Relaxed structures: P212121 GeF2(100) on I-42m Cu2HgGeS4(110)

2 cells of GeF2(100) on 2 of Cu2HgGeS4(110), with [001] along [1-10]; the film is strained by +2.5% and −2.3% in the plane and −0.7% along its normal. The learned potential PET-MAD placed the film on the substrate, for up to three pairs of terminations. DFT then relaxed up to 6 Å on each side of the interface, with the rest of the substrate held and the rest of the film rigid, and the same atoms of each slab alone.

The interface (24 Cu, 72 F, 48 Ge, 12 Hg and 48 S atoms), relaxed in r2SCAN+rVV10:
204
Lattice="4.6348 6.2309 0 -8.3767 6.2309 0 0 0 60.48" pbc="T T F"
S -0.852 0.709 7.919
S -2.723 6.94 7.919
Cu -4.664 6.711 8.706
Cu 1.842 6.712 8.706
S -1.59 4.013 9.799
Ge -1.927 6.239 9.799
Ge 4.579 6.239 9.799
S -3.461 10.244 9.799
S -6.252 6.873 10.095
S 0.254 6.873 10.095
Hg -3.766 3.097 10.317
Hg -5.637 9.328 10.317
S -1.092 0.829 11.666
S -2.963 7.06 11.666
Cu -1.001 3.138 11.828
Cu -2.872 9.368 11.828
Cu -5.051 6.194 11.948
Cu 1.454 6.194 11.948
S 1.155 3.945 12.092
S -0.716 10.176 12.092
Hg 0 0 13.832
Ge -4.188 3.115 13.832
Ge 2.317 3.115 13.832
S -2.01 3.673 13.832
Hg -1.871 6.231 13.832
S -5.967 7.1 13.832
S 0.539 7.1 13.832
S -3.881 9.904 13.832
S -5.324 3.96 15.58
S 1.182 3.96 15.58
Cu -0.936 3.115 15.774
Cu -5.124 6.231 15.774
Cu 1.382 6.231 15.774
Cu -2.806 9.346 15.774
S -1.135 0.844 15.968
S -3.006 7.075 15.968
Ge 0 0 17.715
Hg -4.188 3.115 17.715
Hg 2.317 3.115 17.715
S -1.779 3.984 17.715
Ge -1.871 6.231 17.715
S -6.199 6.789 17.715
S 0.307 6.789 17.715
S -3.65 10.215 17.715
S -1.135 0.844 19.463
S -3.006 7.075 19.463
Cu -0.936 3.115 19.657
Cu -5.124 6.231 19.657
Cu 1.382 6.231 19.657
Cu -2.806 9.346 19.657
S -5.323 3.96 19.851
S 1.182 3.96 19.851
Hg 0 0 21.598
Ge -4.188 3.115 21.598
Ge 2.317 3.115 21.598
S -2.01 3.673 21.598
Hg -1.871 6.231 21.598
S -5.967 7.1 21.598
S 0.539 7.1 21.598
S -3.881 9.904 21.598
S -5.323 3.96 23.345
S 1.182 3.96 23.345
Cu -0.936 3.115 23.539
Cu -5.124 6.231 23.539
Cu 1.382 6.231 23.539
Cu -2.806 9.346 23.539
S -1.135 0.844 23.733
S -3.006 7.075 23.733
Ge 0 0 25.481
Hg -4.188 3.115 25.481
Hg 2.317 3.115 25.481
S -1.779 3.984 25.481
Ge -1.871 6.231 25.481
S -6.199 6.789 25.481
S 0.307 6.789 25.481
S -3.65 10.215 25.481
S -2.966 7.058 27.253
S 3.493 7.065 27.258
Cu -2.656 9.305 27.321
Cu -1.017 3.114 27.478
Cu -5.142 6.299 27.491
Cu 1.318 6.322 27.502
S -5.229 3.998 27.612
S 1.123 4.001 27.565
Hg -7.909 6.117 29.001
Ge 2.346 3.184 29.231
Hg -1.532 6.078 29.175
S -3.826 9.915 29.176
S -2.037 3.657 29.478
S -5.798 7.2 29.502
S 0.629 7.181 29.508
Ge 0.291 9.412 29.544
Cu -0.617 3.559 31.146
S 1.532 4.127 31.075
Cu -2.851 9.293 31.17
S -0.762 10.236 31.226
Ge -2.25 7.237 32.331
Ge -4.927 9.75 32.35
F -1.914 5.47 32.493
F -1.101 2.85 33.016
F -0.911 7.62 33.49
F -5.772 8.556 33.452
F 3.347 4.844 33.553
F -5.709 5.859 33.68
F -3.438 7.243 33.821
F 0.535 4.677 33.876
Ge -1.004 3.98 34.474
Ge 1.149 7.169 34.501
Ge -2.804 10.446 34.726
Ge -5.142 7.05 34.867
F 0.845 8.948 35.319
F 0.157 2.418 35.477
F -7.736 5.913 35.471
F -3.864 5.345 35.642
F 0.152 6.515 35.878
F 2.798 7.033 35.998
F -3.994 9.736 35.976
F -1.383 10.137 36.125
Ge -0.204 1.15 36.819
Ge -4.218 3.966 36.81
Ge 2.322 4.13 36.807
Ge -1.956 7.21 36.858
F -1.805 5.528 37.709
F -5.937 8.687 37.692
F -1.403 2.907 37.803
F -5.574 6.011 37.868
F 3.335 4.901 38.138
F 0.665 4.478 38.164
F -3.523 7.593 38.164
F -0.872 7.937 38.159
Ge 1.305 7.327 39.042
Ge -2.883 10.443 39.042
Ge -0.961 4.161 39.095
Ge -5.149 7.277 39.095
F -3.45 2.779 39.929
F -7.638 5.894 39.929
F 0.37 2.335 39.979
F -3.819 5.451 39.979
F 2.934 6.978 40.336
F -1.254 10.094 40.336
F 0.331 6.539 40.39
F -3.858 9.654 40.39
Ge 2.296 4.132 41.231
Ge -1.892 7.247 41.231
Ge -0.079 1.086 41.272
Ge -4.267 4.202 41.272
F -1.768 5.566 42.102
F -5.956 8.682 42.102
F -1.421 2.916 42.185
F -5.609 6.032 42.185
F 0.665 4.478 42.544
F -3.523 7.593 42.544
F 3.288 4.912 42.576
F -0.901 8.028 42.576
Ge 1.305 7.327 43.421
Ge -2.883 10.443 43.421
Ge -0.961 4.161 43.474
Ge -5.149 7.277 43.474
F -3.45 2.779 44.308
F -7.638 5.894 44.308
F 0.37 2.335 44.358
F -3.819 5.451 44.358
F 2.934 6.978 44.715
F -1.254 10.094 44.715
F 0.331 6.539 44.769
F -3.858 9.654 44.769
Ge 2.296 4.132 45.611
Ge -1.892 7.247 45.611
Ge -0.079 1.086 45.652
Ge -4.267 4.202 45.652
F -1.768 5.566 46.481
F -5.956 8.682 46.481
F -1.421 2.916 46.564
F -5.609 6.032 46.564
F 3.339 4.88 46.922
F -0.85 7.995 46.922
F 0.668 4.445 46.989
F -3.521 7.561 46.989
Ge -0.987 4.156 47.852
Ge -5.175 7.272 47.852
Ge 1.311 7.294 47.953
Ge -2.877 10.41 47.953
F -3.627 2.74 48.819
F -7.816 5.856 48.819
F 0.225 2.253 48.882
F -3.963 5.369 48.882
F 0.171 6.499 49.136
F -4.018 9.614 49.136
F 2.787 6.971 49.429
F -1.401 10.087 49.429
Ge -0.126 1.017 50.192
Ge -4.314 4.132 50.192
Ge 2.304 4.213 50.169
Ge -1.885 7.329 50.169
F -1.669 5.534 51.02
F -5.857 8.649 51.02
F -1.374 2.939 51.295
F -5.563 6.055 51.295
F 3.418 4.883 51.368
F -0.77 7.998 51.368
F 0.765 4.431 51.638
F -3.423 7.546 51.638
Ge -0.956 4.334 52.365
Ge -5.144 7.449 52.365

The strained slab of P212121 GeF2(100) alone (72 F and 36 Ge atoms), relaxed in r2SCAN+rVV10:
108
Lattice="4.6348 6.2309 0 -8.3767 6.2309 0 0 0 33.6" pbc="T T F"
Ge 2.074 4.037 6.838
Ge -2.147 7.136 6.828
F -1.825 5.449 7.545
F -5.98 8.595 7.578
F -1.407 2.811 7.844
F -5.592 5.945 7.848
F -0.909 7.872 7.922
F 3.271 4.798 7.961
F 0.685 4.422 8.131
F -3.486 7.529 8.17
Ge -1.072 4.089 9.019
Ge -5.252 7.201 9.047
Ge 1.295 7.331 8.99
Ge -2.9 10.453 8.99
F -3.589 2.84 9.743
F -7.77 5.951 9.75
F 0.294 2.377 10.055
F -3.89 5.487 10.058
F 0.229 6.63 10.308
F -3.962 9.741 10.306
F 2.825 7.084 10.379
F -1.361 10.19 10.374
Ge -0.127 1.047 11.236
Ge -4.314 4.153 11.235
Ge 2.246 4.126 11.304
Ge -1.945 7.241 11.306
F -1.787 5.551 12.141
F -5.971 8.668 12.139
F -1.397 2.9 12.301
F -5.596 6.015 12.305
F 0.658 4.476 12.63
F 3.303 4.86 12.619
F -3.53 7.591 12.63
F -0.881 7.973 12.617
Ge 1.298 7.325 13.508
Ge -2.89 10.44 13.508
Ge -0.968 4.159 13.561
Ge -5.156 7.274 13.561
F 0.363 2.333 14.444
F -3.457 2.777 14.395
F -3.825 5.449 14.444
F -7.645 5.892 14.395
F 2.928 6.976 14.802
F -1.261 10.091 14.802
F 0.324 6.537 14.855
F -3.865 9.652 14.855
Ge -0.086 1.084 15.738
Ge 2.289 4.13 15.697
Ge -4.274 4.2 15.738
Ge -1.899 7.245 15.697
F -1.774 5.564 16.568
F -5.963 8.68 16.568
F -1.428 2.914 16.65
F -5.616 6.03 16.65
F 0.658 4.476 17.009
F 3.281 4.91 17.042
F -3.53 7.591 17.009
F -0.907 8.025 17.042
Ge -0.968 4.159 17.94
Ge -5.156 7.274 17.94
Ge 1.298 7.325 17.887
Ge -2.89 10.44 17.887
F 0.363 2.333 18.824
F -3.457 2.777 18.774
F -3.825 5.449 18.824
F -7.645 5.892 18.774
F 0.324 6.537 19.235
F 2.928 6.976 19.181
F -3.865 9.652 19.235
F -1.261 10.091 19.181
Ge -0.086 1.084 20.117
Ge 2.289 4.13 20.076
Ge -4.274 4.2 20.117
Ge -1.899 7.245 20.076
F -1.774 5.564 20.947
F -5.963 8.68 20.947
F -1.428 2.914 21.029
F -5.616 6.03 21.029
F 3.332 4.878 21.387
F -0.857 7.993 21.387
F 0.661 4.443 21.454
F -3.527 7.558 21.454
Ge -0.994 4.154 22.317
Ge -5.182 7.27 22.317
Ge 1.304 7.292 22.419
Ge -2.884 10.408 22.419
F 0.218 2.251 23.348
F -3.634 2.738 23.285
F -3.97 5.366 23.348
F -7.822 5.854 23.285
F 0.164 6.497 23.601
F -4.025 9.612 23.601
F 2.78 6.969 23.894
F -1.408 10.085 23.894
Ge 2.297 4.211 24.635
Ge -1.891 7.327 24.635
Ge -0.133 1.014 24.658
Ge -4.321 4.13 24.658
F -1.676 5.532 25.486
F -5.864 8.647 25.486
F -1.381 2.937 25.76
F 3.411 4.88 25.834
F -5.57 6.053 25.76
F -0.777 7.996 25.834
F 0.758 4.429 26.104
F -3.43 7.544 26.104
Ge -0.963 4.332 26.831
Ge -5.151 7.447 26.831
